Relaxed structures from a DFT study of these cases:
- tris(dimethylamino)(methyl)silane adsorbed on amorphous HfO2 with 6.7 OH per nm²
- the reaction O-H* + SiMe(NMe2)3 → O-SiMe(NMe2)2* + HNMe2 (SiMe(NMe2)3 = tris(dimethylamino)(methyl)silane) on amorphous HfO2 with 6.7 OH per nm²
- the reaction SiMe(NMe2)3 → SiMe(NMe2)2* + NMe2* (SiMe(NMe2)3 = tris(dimethylamino)(methyl)silane) on amorphous HfO2 with 6.7 OH per nm²

They can include metastable forms and reference structures, such as a clean host or a free molecule. Learned potentials proposed many of the starting structures, and made any amorphous part.

A slab (C7H35Hf28N3O63Si), relaxed in r2SCAN+rVV10 with the first 49 atoms held:
137
Lattice="11.0452 0 0 -0.3012 10.8186 0 0 0 35" pbc="T T F"
H 3.936 6.808 6
O 4.146 7.474 6.655
H 0.503 1.544 7.021
H 2.618 3.776 7.006
O 1.034 0.885 7.479
O 1.971 3.436 7.627
H 6.892 8.544 7.691
O 1.544 9.102 7.87
O 9.528 8.735 8.066
Hf 3.057 7.979 8.209
H 4.377 10.627 8.22
O 2.018 6.307 8.3
O 4.565 9.685 8.312
O 6.901 8.256 8.61
Hf -0.088 9.996 8.558
O 10.165 4.413 8.75
Hf 2.333 1.742 8.914
O 4.261 1.958 8.916
Hf 1.026 4.792 8.981
H 6.879 6.044 8.958
O 9.872 0.572 9.287
O 6.962 5.309 9.578
O 7.57 2.533 9.751
Hf 8.725 8.243 9.782
O 1.72 0.124 9.932
Hf 5.617 9.168 10.042
O 1.548 3.061 10.13
Hf 8.717 4.309 10.109
O 3.958 7.954 10.117
Hf 5.618 2.347 10.356
O 9.403 6.454 10.39
O 10.53 9.066 10.431
O 5.564 0.263 10.567
Hf 8.797 1.012 10.78
O 7.66 9.826 10.836
O 0.983 5.385 10.872
O 5.046 4.194 10.951
O 6.887 7.56 10.973
O 9.74 2.813 11.216
Hf 6.206 5.764 11.69
O 1.466 8.172 11.661
Hf 0.732 10.249 11.7
Hf -0.152 6.857 11.828
Hf 0.517 3.438 11.92
O 7.726 4.499 11.956
O 4.279 2.08 12.061
O 6.846 1.814 12.203
Hf 3.387 7.977 12.179
O 5.192 9.052 12.168
O 9.961 0.166 12.261
O 0.986 1.483 12.344
O 4.177 6.115 12.336
O 2.791 10.178 12.546
Hf 5.156 0.3 12.635
O 10.297 5.041 12.597
Hf 7.389 8.704 12.739
Hf 4.033 3.989 12.789
O 9.411 8.092 12.792
O 2.083 3.913 13.158
O 6.744 6.892 13.464
O 6.696 10.464 13.48
Hf 7.491 3.133 13.597
O 5.793 4.268 13.599
O 0.45 9.908 13.731
O 0.389 6.873 13.929
Hf 10.79 1.066 13.992
O -0.069 3.16 14.226
O 3.01 8.111 14.246
O 8.864 1.731 14.26
O 4.438 0.117 14.526
Hf 10.229 5.161 14.583
O 8.289 4.706 14.801
Hf 10.159 8.601 14.755
O 7.949 8.775 14.829
Hf 2.25 10.082 14.76
H 5.821 4.867 14.912
O 3.213 5.223 15.04
Hf 7.908 0.138 15.138
O 1.562 1.231 15.081
O 6.56 1.875 15.065
Hf 1.867 3.33 15.147
O 3.897 2.851 15.155
Hf 7.411 6.714 15.365
Hf 1.929 6.803 15.388
O 9.629 10.525 15.399
O 9.454 6.848 15.634
O 0.746 5.043 15.835
O 5.903 5.311 15.834
O 0.993 8.628 15.869
Hf 4.91 1.365 16.046
O 3.1 10.724 16.709
O 6.214 10.708 16.68
Hf 4.218 4.705 16.816
H 9.115 3.238 16.864
O 6.538 7.719 16.876
H 6.093 9.768 16.924
O 2.399 3.564 17.228
O 2.92 6.449 17.21
H 9.119 1.514 17.251
H 2.767 0.022 17.421
H 7.621 2.482 17.403
H 5.947 7.2 17.446
O 5.072 2.842 17.534
C 8.7 2.489 17.554
H 1.723 4.146 17.598
H 8.643 5.172 17.931
H 3.158 6.952 17.992
H 5.645 2.817 18.353
O 4.997 5.606 18.439
H 10.853 3.785 18.541
H 8 6.72 18.495
H -0.04 2.03 18.723
H 5.84 5.297 18.818
C 8.476 5.79 18.815
N 9.045 2.76 18.933
C 10.477 2.914 19.1
H 9.46 6.047 19.236
H 7.362 0.717 19.363
H 5.605 0.634 19.532
N 7.617 5.094 19.775
C 6.516 1.077 19.948
N 6.43 2.538 19.877
Si 7.943 3.41 20.069
H 10.742 3.043 20.15
H 4.373 2.544 20.299
H 5.164 4.096 20.531
H 6.668 6.817 20.519
C 5.289 3.021 20.661
C 7.261 5.972 20.884
H 6.621 0.719 20.982
H 8.15 6.375 21.392
H 6.663 5.442 21.626
H 5.391 2.789 21.731
C 8.609 3.171 21.797
H 8.963 2.148 21.943
H 9.433 3.85 22.026
H 7.829 3.357 22.54

A slab (C7H35Hf28N3O63Si), relaxed in r2SCAN+rVV10 with the first 49 atoms held:
137
Lattice="11.0452 0 0 -0.3012 10.8186 0 0 0 35" pbc="T T F"
H 3.936 6.808 6
O 4.146 7.474 6.655
H 0.503 1.544 7.021
H 2.618 3.776 7.006
O 1.034 0.885 7.479
O 1.971 3.436 7.627
H 6.892 8.544 7.691
O 1.544 9.102 7.87
O 9.528 8.735 8.066
Hf 3.057 7.979 8.209
H 4.377 10.627 8.22
O 2.018 6.307 8.3
O 4.565 9.685 8.312
O 6.901 8.256 8.61
Hf -0.088 9.996 8.558
O 10.165 4.413 8.75
Hf 2.333 1.742 8.914
O 4.261 1.958 8.916
Hf 1.026 4.792 8.981
H 6.879 6.044 8.958
O 9.872 0.572 9.287
O 6.962 5.309 9.578
O 7.57 2.533 9.751
Hf 8.725 8.243 9.782
O 1.72 0.124 9.932
Hf 5.617 9.168 10.042
O 1.548 3.061 10.13
Hf 8.717 4.309 10.109
O 3.958 7.954 10.117
Hf 5.618 2.347 10.356
O 9.403 6.454 10.39
O 10.53 9.066 10.431
O 5.564 0.263 10.567
Hf 8.797 1.012 10.78
O 7.66 9.826 10.836
O 0.983 5.385 10.872
O 5.046 4.194 10.951
O 6.887 7.56 10.973
O 9.74 2.813 11.216
Hf 6.206 5.764 11.69
O 1.466 8.172 11.661
Hf 0.732 10.249 11.7
Hf -0.152 6.857 11.828
Hf 0.517 3.438 11.92
O 7.726 4.499 11.956
O 4.279 2.08 12.061
O 6.846 1.814 12.203
Hf 3.387 7.977 12.179
O 5.192 9.052 12.168
O 9.97 0.174 12.259
O 4.178 6.124 12.346
O 0.997 1.49 12.351
Hf 5.161 0.301 12.629
O 10.294 5.044 12.601
O 2.786 10.189 12.556
Hf 7.381 8.698 12.748
Hf 4.042 3.959 12.821
O 9.406 8.1 12.797
O 2.074 3.991 13.149
O 6.737 6.901 13.476
O 6.701 10.468 13.487
Hf 7.49 3.154 13.587
O 5.811 4.31 13.607
O 0.445 9.912 13.733
O 0.382 6.883 13.925
Hf 10.786 1.067 13.99
O -0.059 3.159 14.213
O 3.003 8.118 14.243
O 8.859 1.741 14.268
O 4.469 0.086 14.529
Hf 10.239 5.159 14.585
O 8.286 4.73 14.786
Hf 10.148 8.608 14.753
O 7.941 8.772 14.849
Hf 2.254 10.087 14.754
O 3.886 2.809 14.873
H 5.803 4.877 14.964
Hf 7.896 0.155 15.145
O 1.555 1.232 15.085
O 6.55 1.909 15.061
Hf 1.881 3.335 15.114
O 3.231 5.244 15.104
Hf 7.439 6.703 15.384
Hf 1.913 6.822 15.375
O 9.617 10.535 15.404
O 9.48 6.844 15.638
O 0.778 5.041 15.815
O 5.893 5.321 15.886
O 0.987 8.641 15.869
Hf 4.853 1.439 15.969
H 10.011 3.005 16.551
O 6.514 0.016 16.711
O 3.127 10.752 16.692
Hf 4.177 4.833 16.882
O 6.739 7.608 17.023
O 2.592 3.419 17.14
H 6.07 9.94 17.06
H 8.414 2.878 17.241
O 2.948 6.595 17.192
H 9.284 4.407 17.348
H 2.832 0.011 17.441
C 9.402 3.322 17.402
O 5.199 2.977 17.453
H 0.12 10.709 17.463
H 6.142 3.12 17.592
H 6.164 7.131 17.639
H 1.879 3.448 17.847
H 3.095 7.103 17.993
H 1.364 1.24 18.107
H 0.092 5.342 18.266
H 8.944 10.299 18.269
C 0.66 0.449 18.375
O 4.85 5.669 18.597
N 10.515 1.021 18.974
Si 10.172 2.696 18.974
H 0.855 10.574 19.074
C 9.48 0.026 19.193
N 0.686 3.516 19.156
H 7.901 4.402 19.185
C 0.567 4.982 19.178
H 5.449 5.173 19.161
H 1.567 5.424 19.221
H 8.565 0.496 19.553
H 9.498 10.101 19.936
H 0.001 5.335 20.052
N 9.058 3.004 20.245
H 2.522 3.479 20.187
C 7.94 3.92 20.162
H 1.562 1.995 20.334
C 1.506 3.082 20.294
H 6.985 3.398 20.328
H 8.014 4.715 20.916
H 1.104 3.444 21.25
H 10.024 1.698 21.566
C 9.194 2.406 21.558
H 8.283 1.86 21.84
H 9.378 3.163 22.332

A slab (C7H35Hf28N3O63Si), relaxed in r2SCAN+rVV10 with the first 49 atoms held:
137
Lattice="11.0452 0 0 -0.3012 10.8186 0 0 0 35" pbc="T T F"
H 3.936 6.808 6
O 4.146 7.474 6.655
H 0.503 1.544 7.021
H 2.618 3.776 7.006
O 1.034 0.885 7.479
O 1.971 3.436 7.627
H 6.892 8.544 7.691
O 1.544 9.102 7.87
O 9.528 8.735 8.066
Hf 3.057 7.979 8.209
H 4.377 10.627 8.22
O 2.018 6.307 8.3
O 4.565 9.685 8.312
O 6.901 8.256 8.61
Hf -0.088 9.996 8.558
O 10.165 4.413 8.75
Hf 2.333 1.742 8.914
O 4.261 1.958 8.916
Hf 1.026 4.792 8.981
H 6.879 6.044 8.958
O 9.872 0.572 9.287
O 6.962 5.309 9.578
O 7.57 2.533 9.751
Hf 8.725 8.243 9.782
O 1.72 0.124 9.932
Hf 5.617 9.168 10.042
O 1.548 3.061 10.13
Hf 8.717 4.309 10.109
O 3.958 7.954 10.117
Hf 5.618 2.347 10.356
O 9.403 6.454 10.39
O 10.53 9.066 10.431
O 5.564 0.263 10.567
Hf 8.797 1.012 10.78
O 7.66 9.826 10.836
O 0.983 5.385 10.872
O 5.046 4.194 10.951
O 6.887 7.56 10.973
O 9.74 2.813 11.216
Hf 6.206 5.764 11.69
O 1.466 8.172 11.661
Hf 0.732 10.249 11.7
Hf -0.152 6.857 11.828
Hf 0.517 3.438 11.92
O 7.726 4.499 11.956
O 4.279 2.08 12.061
O 6.846 1.814 12.203
Hf 3.387 7.977 12.179
O 5.192 9.052 12.168
O 9.971 0.158 12.249
O 0.986 1.481 12.341
O 4.174 6.113 12.329
O 2.799 10.175 12.549
Hf 5.157 0.301 12.637
O 10.298 5.037 12.595
Hf 7.382 8.701 12.748
Hf 4.025 4.004 12.766
O 9.406 8.09 12.79
O 2.087 3.873 13.165
O 6.737 6.885 13.47
O 6.688 10.46 13.5
Hf 7.482 3.127 13.606
O 5.771 4.246 13.608
O 0.455 9.902 13.727
O 0.391 6.869 13.92
Hf 10.791 1.061 13.984
O 8.857 1.715 14.22
O -0.076 3.153 14.237
O 3.014 8.107 14.244
O 4.425 0.156 14.53
Hf 10.225 5.154 14.58
Hf 10.157 8.592 14.748
O 8.284 4.692 14.804
O 7.943 8.766 14.837
Hf 2.248 10.082 14.76
H 5.801 4.867 14.925
O 3.201 5.201 15.023
O 1.566 1.225 15.077
O 6.561 1.869 15.09
Hf 7.919 0.143 15.152
Hf 1.859 3.327 15.167
O 3.899 2.859 15.304
Hf 7.412 6.702 15.379
Hf 1.929 6.799 15.382
O 9.635 10.514 15.38
O 9.455 6.84 15.618
O 0.742 5.046 15.827
O 5.884 5.31 15.844
O 0.991 8.619 15.865
Hf 4.926 1.325 16.086
O 3.108 10.684 16.712
O 6.217 10.679 16.692
H 9.771 2.477 16.78
Hf 4.192 4.671 16.807
O 6.591 7.686 16.926
H 6.116 9.74 16.948
H 8.041 2.358 17.099
O 2.368 3.571 17.248
O 2.969 6.459 17.175
H 8.926 4.783 17.38
H 9.135 0.98 17.464
C 9.028 2.069 17.47
H 6.009 7.176 17.51
H 2.498 10.748 17.452
O 5.092 2.811 17.606
H 1.66 4.064 17.681
H 3.166 6.932 17.987
H 8.022 5.976 18.328
H 5.672 2.866 18.37
C 8.847 5.251 18.362
O 4.943 5.528 18.486
H 9.771 5.823 18.536
H 0.308 0.872 18.597
H 1.777 1.799 18.938
H 7.025 1.061 19.042
H 5.691 5.148 18.953
Si 9.327 2.68 19.21
C 0.779 1.547 19.316
N 8.591 4.236 19.369
N -0.013 2.757 19.47
H 1.618 3.99 19.961
C 7.28 1.051 20.104
H 0.896 1 20.265
N 8.617 1.566 20.312
C 0.616 3.738 20.33
H 7.213 0.007 20.434
H 0.023 4.652 20.356
H 7.346 5.412 20.593
H 6.514 1.62 20.658
C 8.248 4.791 20.664
H 9.041 5.433 21.08
H 0.741 3.384 21.367
H 8.055 3.988 21.377
C 9.101 1.374 21.66
H 10.106 1.784 21.763
H 9.142 0.307 21.913
H 8.46 1.861 22.412

A slab (C7H35Hf28N3O63Si), relaxed in r2SCAN+rVV10 with the first 49 atoms held:
137
Lattice="11.0452 0 0 -0.3012 10.8186 0 0 0 35" pbc="T T F"
H 3.936 6.808 6
O 4.146 7.474 6.655
H 0.503 1.544 7.021
H 2.618 3.776 7.006
O 1.034 0.885 7.479
O 1.971 3.436 7.627
H 6.892 8.544 7.691
O 1.544 9.102 7.87
O 9.528 8.735 8.066
Hf 3.057 7.979 8.209
H 4.377 10.627 8.22
O 2.018 6.307 8.3
O 4.565 9.685 8.312
O 6.901 8.256 8.61
Hf -0.088 9.996 8.558
O 10.165 4.413 8.75
Hf 2.333 1.742 8.914
O 4.261 1.958 8.916
Hf 1.026 4.792 8.981
H 6.879 6.044 8.958
O 9.872 0.572 9.287
O 6.962 5.309 9.578
O 7.57 2.533 9.751
Hf 8.725 8.243 9.782
O 1.72 0.124 9.932
Hf 5.617 9.168 10.042
O 1.548 3.061 10.13
Hf 8.717 4.309 10.109
O 3.958 7.954 10.117
Hf 5.618 2.347 10.356
O 9.403 6.454 10.39
O 10.53 9.066 10.431
O 5.564 0.263 10.567
Hf 8.797 1.012 10.78
O 7.66 9.826 10.836
O 0.983 5.385 10.872
O 5.046 4.194 10.951
O 6.887 7.56 10.973
O 9.74 2.813 11.216
Hf 6.206 5.764 11.69
O 1.466 8.172 11.661
Hf 0.732 10.249 11.7
Hf -0.152 6.857 11.828
Hf 0.517 3.438 11.92
O 7.726 4.499 11.956
O 4.279 2.08 12.061
O 6.846 1.814 12.203
Hf 3.387 7.977 12.179
O 5.192 9.052 12.168
O 9.958 0.169 12.247
O 0.988 1.48 12.335
O 4.175 6.112 12.336
O 2.797 10.163 12.535
Hf 5.176 0.3 12.639
O 10.289 5.042 12.587
Hf 4.025 3.993 12.771
O 9.392 8.092 12.789
Hf 7.368 8.715 12.766
O 2.082 3.895 13.16
O 6.729 6.892 13.471
Hf 7.478 3.119 13.617
O 5.775 4.237 13.609
O 6.688 10.468 13.559
O 0.454 9.894 13.712
O 0.382 6.866 13.916
Hf 10.769 1.064 13.964
O -0.087 3.157 14.202
O 8.85 1.728 14.305
O 3.004 8.114 14.252
O 4.379 0.205 14.497
Hf 10.213 5.147 14.572
Hf 10.147 8.574 14.726
Hf 2.237 10.085 14.738
O 8.272 4.694 14.807
H 5.784 4.864 14.91
O 7.93 8.745 14.871
O 3.187 5.225 15.03
O 1.533 1.228 15.074
Hf 1.841 3.322 15.146
O 6.57 1.888 15.156
O 3.872 2.876 15.231
Hf 7.922 0.143 15.254
O 9.637 10.49 15.297
Hf 7.413 6.695 15.38
Hf 1.907 6.808 15.382
O 9.455 6.824 15.626
O 0.726 5.034 15.822
O 5.859 5.313 15.829
O 0.965 8.623 15.864
Hf 4.886 1.351 16.066
O 6.048 10.602 16.606
O 3.076 10.69 16.695
Hf 4.166 4.69 16.793
H 5.903 9.67 16.845
H 10.905 0.767 17.001
H 8.227 3.039 16.97
O 6.633 7.601 16.995
O 2.35 3.563 17.235
O 2.89 6.445 17.196
H 2.457 10.752 17.427
H 6.02 7.08 17.54
H 9.754 9.577 17.488
H 10.218 2.273 17.631
O 5.04 2.829 17.592
H 1.68 4.142 17.618
H 7.333 4.391 17.616
C 10.319 1.201 17.81
N 8.99 0.543 17.861
C 8.083 3.635 17.869
H 8.049 9.311 17.912
H 3.135 6.922 17.992
H 9.02 4.163 18.109
C 8.934 9.914 18.122
H 5.835 2.802 18.162
O 4.912 5.639 18.435
H 10.876 1.058 18.745
H 5.638 5.279 18.946
H 5.79 0.305 18.986
N 7.617 2.804 18.974
H 9.249 9.734 19.161
Si 8.087 1.159 19.275
H 6.504 9.853 19.637
C 6.606 0.106 19.679
H 6.224 3.997 20.055
H 9.987 2.997 20.206
C 7.234 3.582 20.151
H 7.933 4.41 20.326
H 6.258 0.346 20.687
N 9.076 1.168 20.69
H 0.017 1.839 20.994
C 10.032 2.218 20.969
H 7.233 2.954 21.043
H 8.08 10.159 21.456
C 9.123 0.108 21.673
H 9.808 10.441 21.7
H 9.831 2.687 21.943
H 8.922 0.495 22.682

A slab (C7H35Hf28N3O63Si), relaxed in r2SCAN+rVV10 with the first 49 atoms held:
137
Lattice="11.0452 0 0 -0.3012 10.8186 0 0 0 35" pbc="T T F"
H 3.936 6.808 6
O 4.146 7.474 6.655
H 0.503 1.544 7.021
H 2.618 3.776 7.006
O 1.034 0.885 7.479
O 1.971 3.436 7.627
H 6.892 8.544 7.691
O 1.544 9.102 7.87
O 9.528 8.735 8.066
Hf 3.057 7.979 8.209
H 4.377 10.627 8.22
O 2.018 6.307 8.3
O 4.565 9.685 8.312
O 6.901 8.256 8.61
Hf -0.088 9.996 8.558
O 10.165 4.413 8.75
Hf 2.333 1.742 8.914
O 4.261 1.958 8.916
Hf 1.026 4.792 8.981
H 6.879 6.044 8.958
O 9.872 0.572 9.287
O 6.962 5.309 9.578
O 7.57 2.533 9.751
Hf 8.725 8.243 9.782
O 1.72 0.124 9.932
Hf 5.617 9.168 10.042
O 1.548 3.061 10.13
Hf 8.717 4.309 10.109
O 3.958 7.954 10.117
Hf 5.618 2.347 10.356
O 9.403 6.454 10.39
O 10.53 9.066 10.431
O 5.564 0.263 10.567
Hf 8.797 1.012 10.78
O 7.66 9.826 10.836
O 0.983 5.385 10.872
O 5.046 4.194 10.951
O 6.887 7.56 10.973
O 9.74 2.813 11.216
Hf 6.206 5.764 11.69
O 1.466 8.172 11.661
Hf 0.732 10.249 11.7
Hf -0.152 6.857 11.828
Hf 0.517 3.438 11.92
O 7.726 4.499 11.956
O 4.279 2.08 12.061
O 6.846 1.814 12.203
Hf 3.387 7.977 12.179
O 5.192 9.052 12.168
O 9.973 0.157 12.248
O 0.986 1.481 12.341
O 4.174 6.112 12.33
Hf 5.154 0.3 12.639
O 10.297 5.035 12.597
O 2.801 10.176 12.551
Hf 7.384 8.701 12.746
Hf 4.023 4.005 12.764
O 9.409 8.091 12.787
O 2.087 3.866 13.166
O 6.738 6.883 13.469
O 6.69 10.459 13.492
Hf 7.479 3.126 13.604
O 5.766 4.242 13.617
O 0.46 9.904 13.727
O 0.396 6.864 13.918
Hf 10.793 1.062 13.983
O 8.859 1.717 14.212
O -0.074 3.153 14.242
O 3.021 8.109 14.243
O 4.426 0.169 14.533
Hf 10.225 5.148 14.583
Hf 10.164 8.594 14.744
O 8.281 4.692 14.817
O 7.946 8.765 14.832
Hf 2.255 10.091 14.762
H 5.791 4.875 14.935
O 3.197 5.182 15.024
Hf 7.922 0.139 15.142
O 1.564 1.223 15.082
O 6.567 1.866 15.091
Hf 1.86 3.33 15.173
O 3.889 2.846 15.332
Hf 7.415 6.701 15.375
Hf 1.937 6.799 15.376
O 9.638 10.515 15.379
O 9.46 6.842 15.611
O 0.741 5.047 15.835
O 5.876 5.324 15.852
O 0.993 8.616 15.862
Hf 4.94 1.331 16.108
O 3.118 10.686 16.718
O 6.226 10.654 16.68
H 8.2 2.503 16.807
Hf 4.197 4.648 16.817
O 6.606 7.693 16.927
H 6.126 9.708 16.915
H 9.94 2.241 16.968
O 2.969 6.459 17.161
O 2.357 3.569 17.269
C 8.972 2.058 17.441
H 8.835 0.973 17.509
H 6.037 7.188 17.526
H 2.51 10.74 17.46
O 5.166 2.829 17.596
H 1.695 4.138 17.68
H 8.842 6.049 17.759
H 3.168 6.901 17.99
H 7.445 5.024 18.15
H 5.898 2.892 18.249
H -0.047 5.479 18.481
O 4.855 5.51 18.528
H 10.937 0.867 18.621
C 8.339 5.498 18.563
H 7.108 0.659 19.024
Si 8.894 2.835 19.129
N 9.235 4.513 19.135
H 5.454 5.07 19.134
H 8.012 6.248 19.298
C 10.559 5.044 19.392
C 0.038 1.145 19.664
H 1.023 1.629 19.748
N 7.229 2.667 19.678
H 0.176 4.257 19.757
H 5.694 1.239 19.903
C 6.788 1.281 19.86
N 10.02 2.014 20.127
H 10.529 5.838 20.151
H 0.07 0.222 20.256
H 5.627 3.55 20.72
H 7.124 4.513 20.69
H 7.181 0.846 20.789
C 6.722 3.502 20.762
C 10.152 2.362 21.527
H 0.074 2.839 21.741
H 6.986 3.104 21.753
H 9.369 3.062 21.825
H 10.076 1.473 22.167

A slab (C7H35Hf28N3O63Si), relaxed in r2SCAN+rVV10 with the first 49 atoms held:
137
Lattice="11.0452 0 0 -0.3012 10.8186 0 0 0 35" pbc="T T F"
H 3.936 6.808 6
O 4.146 7.474 6.655
H 0.503 1.544 7.021
H 2.618 3.776 7.006
O 1.034 0.885 7.479
O 1.971 3.436 7.627
H 6.892 8.544 7.691
O 1.544 9.102 7.87
O 9.528 8.735 8.066
Hf 3.057 7.979 8.209
H 4.377 10.627 8.22
O 2.018 6.307 8.3
O 4.565 9.685 8.312
O 6.901 8.256 8.61
Hf -0.088 9.996 8.558
O 10.165 4.413 8.75
Hf 2.333 1.742 8.914
O 4.261 1.958 8.916
Hf 1.026 4.792 8.981
H 6.879 6.044 8.958
O 9.872 0.572 9.287
O 6.962 5.309 9.578
O 7.57 2.533 9.751
Hf 8.725 8.243 9.782
O 1.72 0.124 9.932
Hf 5.617 9.168 10.042
O 1.548 3.061 10.13
Hf 8.717 4.309 10.109
O 3.958 7.954 10.117
Hf 5.618 2.347 10.356
O 9.403 6.454 10.39
O 10.53 9.066 10.431
O 5.564 0.263 10.567
Hf 8.797 1.012 10.78
O 7.66 9.826 10.836
O 0.983 5.385 10.872
O 5.046 4.194 10.951
O 6.887 7.56 10.973
O 9.74 2.813 11.216
Hf 6.206 5.764 11.69
O 1.466 8.172 11.661
Hf 0.732 10.249 11.7
Hf -0.152 6.857 11.828
Hf 0.517 3.438 11.92
O 7.726 4.499 11.956
O 4.279 2.08 12.061
O 6.846 1.814 12.203
Hf 3.387 7.977 12.179
O 5.192 9.052 12.168
O 9.965 0.159 12.254
O 0.984 1.478 12.337
O 4.176 6.114 12.33
Hf 5.151 0.299 12.639
O 10.295 5.04 12.594
O 2.802 10.177 12.551
Hf 7.383 8.699 12.744
Hf 4.026 4.003 12.766
O 9.408 8.093 12.788
O 2.09 3.869 13.158
O 6.742 6.883 13.469
O 6.689 10.46 13.489
Hf 7.481 3.125 13.606
O 5.772 4.241 13.613
O 0.459 9.904 13.727
O 0.389 6.869 13.919
Hf 10.791 1.061 13.982
O 8.862 1.721 14.241
O -0.072 3.156 14.217
O 3.019 8.111 14.243
O 4.431 0.17 14.536
Hf 10.221 5.152 14.581
Hf 10.162 8.593 14.746
O 8.28 4.691 14.815
O 7.943 8.765 14.832
Hf 2.256 10.092 14.762
H 5.795 4.878 14.923
O 3.194 5.192 15.014
Hf 7.916 0.132 15.142
O 1.565 1.226 15.076
O 6.575 1.87 15.101
Hf 1.859 3.329 15.161
O 3.892 2.853 15.309
Hf 7.412 6.71 15.383
Hf 1.931 6.802 15.373
O 9.635 10.512 15.377
O 9.455 6.841 15.621
O 0.739 5.043 15.825
O 5.872 5.326 15.841
O 0.994 8.62 15.861
Hf 4.943 1.342 16.106
O 3.117 10.695 16.716
O 6.234 10.675 16.695
H 10.312 2.21 16.787
H 8.727 3.02 16.82
Hf 4.186 4.664 16.802
O 6.579 7.708 16.914
H 6.134 9.733 16.945
H 8.875 1.287 17.217
O 2.95 6.459 17.161
C 9.355 2.282 17.322
O 2.353 3.57 17.255
H 6.008 7.195 17.507
H 2.509 10.746 17.458
O 5.137 2.844 17.595
H 1.681 4.133 17.659
H 7.579 4.871 17.655
H 3.162 6.913 17.981
H 9.141 5.555 18.12
H 5.824 2.919 18.293
C 8.205 5.148 18.509
O 4.872 5.553 18.488
N 9.566 2.601 18.708
H 0.401 1.681 18.839
H 5.554 5.124 19.006
H 7.694 5.952 19.042
H 7.581 0.943 19.186
H 10.105 0.651 19.367
C 10.481 1.685 19.361
Si 8.507 3.646 19.568
H 5.885 1.05 19.66
C 6.899 1.384 19.912
N 6.976 2.84 19.868
H 10.244 5.723 20.253
H 10.652 1.994 20.392
H 5.003 3.286 20.492
C 6.039 3.452 20.808
H 7.137 0.982 20.908
H 6.209 4.529 20.876
N 9.19 4.107 21.074
C 10.258 5.085 21.136
H 0.205 4.612 21.198
H 6.152 3.044 21.821
H 10.142 5.729 22.016
H 8.351 2.517 22.153
C 9.103 3.297 22.269
H 10.06 2.806 22.508
H 8.828 3.908 23.139

A slab (C5H28Hf28N2O63Si), relaxed in r2SCAN+rVV10 with the first 49 atoms held:
127
Lattice="11.0452 0 0 -0.3012 10.8186 0 0 0 35" pbc="T T F"
H 3.936 6.808 6
O 4.146 7.474 6.655
H 0.503 1.544 7.021
H 2.618 3.776 7.006
O 1.034 0.885 7.479
O 1.971 3.436 7.627
H 6.892 8.544 7.691
O 1.544 9.102 7.87
O 9.528 8.735 8.066
Hf 3.057 7.979 8.209
H 4.377 10.627 8.22
O 2.018 6.307 8.3
O 4.565 9.685 8.312
O 6.901 8.256 8.61
Hf -0.088 9.996 8.558
O 10.165 4.413 8.75
Hf 2.333 1.742 8.914
O 4.261 1.958 8.916
Hf 1.026 4.792 8.981
H 6.879 6.044 8.958
O 9.872 0.572 9.287
O 6.962 5.309 9.578
O 7.57 2.533 9.751
Hf 8.725 8.243 9.782
O 1.72 0.124 9.932
Hf 5.617 9.168 10.042
O 1.548 3.061 10.13
Hf 8.717 4.309 10.109
O 3.958 7.954 10.117
Hf 5.618 2.347 10.356
O 9.403 6.454 10.39
O 10.53 9.066 10.431
O 5.564 0.263 10.567
Hf 8.797 1.012 10.78
O 7.66 9.826 10.836
O 0.983 5.385 10.872
O 5.046 4.194 10.951
O 6.887 7.56 10.973
O 9.74 2.813 11.216
Hf 6.206 5.764 11.69
O 1.466 8.172 11.661
Hf 0.732 10.249 11.7
Hf -0.152 6.857 11.828
Hf 0.517 3.438 11.92
O 7.726 4.499 11.956
O 4.279 2.08 12.061
O 6.846 1.814 12.203
Hf 3.387 7.977 12.179
O 5.192 9.052 12.168
O 9.97 0.176 12.258
O 1.001 1.494 12.353
O 4.179 6.124 12.352
Hf 5.165 0.299 12.626
O 10.286 5.048 12.598
O 2.785 10.188 12.554
Hf 7.383 8.697 12.745
Hf 4.045 3.951 12.816
O 9.407 8.106 12.792
O 2.075 4.006 13.148
O 6.746 6.894 13.475
O 6.711 10.472 13.472
Hf 7.488 3.15 13.594
O 5.809 4.311 13.607
O 0.447 9.92 13.74
O 0.378 6.889 13.924
Hf 10.781 1.07 13.989
O -0.061 3.165 14.196
O 8.86 1.747 14.283
O 2.998 8.113 14.253
O 4.489 0.05 14.52
Hf 10.23 5.163 14.581
Hf 10.141 8.615 14.749
O 3.866 2.789 14.846
O 8.29 4.702 14.833
O 7.938 8.775 14.84
Hf 2.256 10.092 14.772
O 6.542 1.901 15.044
H 5.783 4.879 14.961
Hf 7.886 0.153 15.141
O 1.53 1.249 15.099
Hf 1.871 3.341 15.097
O 3.217 5.225 15.144
Hf 7.428 6.708 15.387
Hf 1.894 6.832 15.386
O 9.61 10.539 15.405
O 9.468 6.851 15.626
O 0.773 5.041 15.798
O 5.869 5.323 15.883
O 0.98 8.638 15.876
Hf 4.833 1.422 15.95
O 3.371 0.02 16.668
O 6.499 0.008 16.7
H 10.573 2.648 16.906
Hf 4.166 4.848 16.895
O 6.688 7.647 16.979
H 6.059 9.926 17.037
O 2.555 3.365 17.2
O 2.884 6.564 17.227
H 2.717 0.407 17.316
O 5.177 2.985 17.442
H 6.128 3.128 17.515
H 0.058 0.407 17.576
H 6.092 7.171 17.58
C 10.789 3.06 17.898
H 10.541 4.122 17.873
H 3.034 7.085 18.018
H 0.721 9.97 18.319
Si 1.527 2.823 18.382
C 0.649 0.171 18.459
O 4.948 5.802 18.501
N 1.783 1.091 18.587
H 10.122 2.546 18.595
H 5.635 5.394 19.033
H -0.003 0.179 19.345
H 2.657 10.446 19.524
H 3.599 1.263 19.647
H 3.949 3.544 19.65
C 2.68 0.676 19.665
N 1.857 3.707 19.815
H 10.883 3.962 20.346
C 3.19 3.862 20.366
H 3.392 4.911 20.611
H 2.222 0.78 20.659
C 0.831 4.045 20.781
H 0.957 5.079 21.127
H 3.319 3.264 21.28
H 0.87 3.395 21.668
